Relaxed surfaces of Y3Si5 (P-62m)

Miller indices refer to the conventional cell with roughly a = 6.7 Å, c = 4.1 Å. A slab's termination, or an adsorbate's site, needn't be the most stable one. Unless it was free, the lattice is the bulk crystal's, which may come from another functional.

A (10-10) slab (15 Si and 9 Y atoms), relaxed in r2SCAN with the first 8 atoms held:
24
Lattice="4.1604 0 0 0 6.6394 0 0 0 30.9246" pbc="T T F"
Si 2.08 1.443 13.4
Y 0 5.64 13.4
Si 2.08 4.258 15.025
Si 2.08 0 15.317
Y 0 2.159 15.41
Y 0 5.479 17.14
Si 2.08 3.32 17.233
Si 2.08 0.938 17.525
Si 2.08 4.452 7.553
Y 0 2.453 7.758
Si 2.08 1.008 9.282
Si 2.08 3.363 9.589
Y 0 5.476 9.598
Y 0 2.156 11.395
Si 2.08 6.633 11.461
Si 2.08 4.273 11.778
Y 0 2.323 19.153
Si 2.08 4.736 19.173
Si 2.08 0.955 20.877
Si 2.08 3.319 21.099
Y 0 5.491 21.252
Y 0 2.19 22.905
Si 2.08 0.106 23.134
Si 2.08 4.367 23.209

A (10-10) slab (30 Si and 18 Y atoms), relaxed in r2SCAN with the first 20 atoms held:
48
Lattice="4.1604 0 0 0 13.2788 0 0 0 32.5496" pbc="T T F"
Si 2.08 1.443 13.4
Y 0 5.64 13.4
Si 2.08 8.083 13.4
Y 0 12.28 13.4
Si 2.08 4.258 15.025
Si 2.08 10.897 15.025
Si 2.08 0 15.317
Si 2.08 6.639 15.317
Y 0 2.159 15.41
Y 0 8.799 15.41
Y 0 5.479 17.14
Y 0 12.118 17.14
Si 2.08 3.32 17.233
Si 2.08 9.959 17.233
Si 2.08 0.938 17.525
Si 2.08 7.578 17.525
Y 0 2.321 19.15
Si 2.08 4.763 19.15
Y 0 8.96 19.15
Si 2.08 11.402 19.15
Si 2.08 4.403 7.478
Y 0 2.44 7.747
Si 2.08 0.995 9.308
Si 2.08 7.74 9.353
Si 2.08 10.094 9.449
Si 2.08 3.377 9.539
Y 0 5.574 9.453
Y 0 12.107 9.74
Y 0 8.805 11.318
Y 0 2.191 11.39
Si 2.08 6.675 11.453
Si 2.08 13.258 11.477
Si 2.08 4.312 11.724
Si 2.08 10.896 11.719
Si 2.08 0.934 20.821
Si 2.08 7.632 20.833
Si 2.08 3.295 21.067
Si 2.08 9.994 21.101
Y 0 5.511 21.155
Y 0 12.123 21.236
Y 0 2.145 22.806
Si 2.08 6.694 23.014
Si 2.08 0.131 23.093
Y 0 8.887 23.097
Si 2.08 4.31 23.236
Si 2.08 11.057 23.201
Y 0 5.751 24.803
Si 2.08 7.713 25.078

A (11-20) slab (20 Si and 12 Y atoms), relaxed in r2SCAN with the first 12 atoms held:
32
Lattice="4.1604 0 0 0 11.4998 0 0 0 27.6406" pbc="T T F"
Y 0 0 11.969
Y 0 3.74 12.13
Y 0 7.76 12.13
Si 2.08 5.75 12.846
Si 2.08 1.625 13.351
Si 2.08 9.875 13.351
Si 2.08 3.833 14.289
Si 2.08 7.667 14.289
Y 0 5.75 15.288
Y 0 2.01 15.45
Y 0 9.49 15.45
Si 2.08 0 16.166
Si 2.08 3.74 7.629
Si 2.08 7.759 7.629
Y 0 5.75 8.365
Y 0 2.114 8.835
Y 0 9.386 8.835
Si 2.08 0 9.556
Si 2.08 4.129 9.948
Si 2.08 7.371 9.948
Si 2.08 1.943 10.96
Si 2.08 9.557 10.96
Si 2.08 3.883 16.615
Si 2.08 7.617 16.615
Si 2.08 1.796 17.731
Si 2.08 9.704 17.731
Si 2.08 5.75 18.088
Y 0 3.683 18.774
Y 0 7.817 18.774
Y 0 0 18.994
Si 2.08 2.004 20.018
Si 2.08 9.495 20.018

A (11-21) slab (20 Si and 12 Y atoms), relaxed in r2SCAN with the first 16 atoms held:
32
Lattice="7.8352 0 0 -0.6039 7.8119 0 0 0 24.2128" pbc="T T F"
Si 3.123 3.373 10.245
Si 5.936 0.34 10.64
Si -0.118 5.944 10.64
Y 0.983 1.062 10.856
Y 6.005 3.529 10.983
Y 3.056 6.26 10.983
Si 3.918 1.411 11.373
Si 1.105 4.015 11.373
Si 5.332 5.76 12.84
Si 2.695 0.519 13.235
Si 0.31 2.727 13.235
Y 3.192 3.449 13.451
Y 5.869 0.834 13.577
Y 0.379 5.916 13.577
Si 6.127 3.797 13.968
Si 3.314 6.401 13.968
Si 0.909 0.982 7.736
Si 5.692 3.613 8.003
Si 3.163 5.954 8.003
Y 5.997 6.478 8.304
Y 3.808 1.161 8.448
Y 0.864 3.886 8.448
Si 6.679 1.622 8.619
Si 1.103 6.785 8.619
Si 0.306 0.33 15.667
Si 5.066 2.818 15.885
Si 2.419 5.268 15.885
Y 5.384 5.816 15.961
Y 3.199 0.403 16.097
Y 0.156 3.22 16.097
Si 6.066 0.847 16.69
Si 0.377 6.114 16.69

A (21-30) slab (25 Si and 15 Y atoms), relaxed in r2SCAN with the first 16 atoms held:
40
Lattice="4.1604 0 0 0 17.5662 0 0 0 27.0009" pbc="T T F"
Y 0 2.193 12.032
Si 2.08 13.802 11.997
Si 2.08 7.692 12.217
Si 2.08 10.038 12.721
Si 2.08 4.501 12.831
Y 0 15.812 12.791
Si 2.08 0.355 13.115
Y 0 12.109 13.34
Si 2.08 2.509 14.17
Y 0 8.466 14.205
Si 2.08 13.966 14.39
Si 2.08 16.311 14.894
Y 0 4.519 14.965
Si 2.08 10.774 15.004
Si 2.08 6.628 15.288
Y 0 0.816 15.513
Si 2.08 1.42 7.583
Y 0 3.287 8.433
Si 2.08 15.013 8.419
Y 0 17.132 8.722
Si 2.08 5.437 8.903
Si 2.08 7.646 9.776
Si 2.08 1.437 9.927
Y 0 13.63 9.886
Si 2.08 3.757 10.564
Si 2.08 15.844 10.612
Y 0 9.48 10.677
Si 2.08 11.652 10.955
Y 0 5.856 11.122
Si 2.08 8.767 16.404
Si 2.08 12.708 16.44
Y 0 14.831 16.404
Si 2.08 2.793 16.562
Si 2.08 5.118 17.115
Y 0 10.752 17.191
Si 2.08 16.799 17.153
Y 0 7.156 17.961
Y 0 3.582 18.51
Si 2.08 9.269 18.656
Si 2.08 5.367 19.409
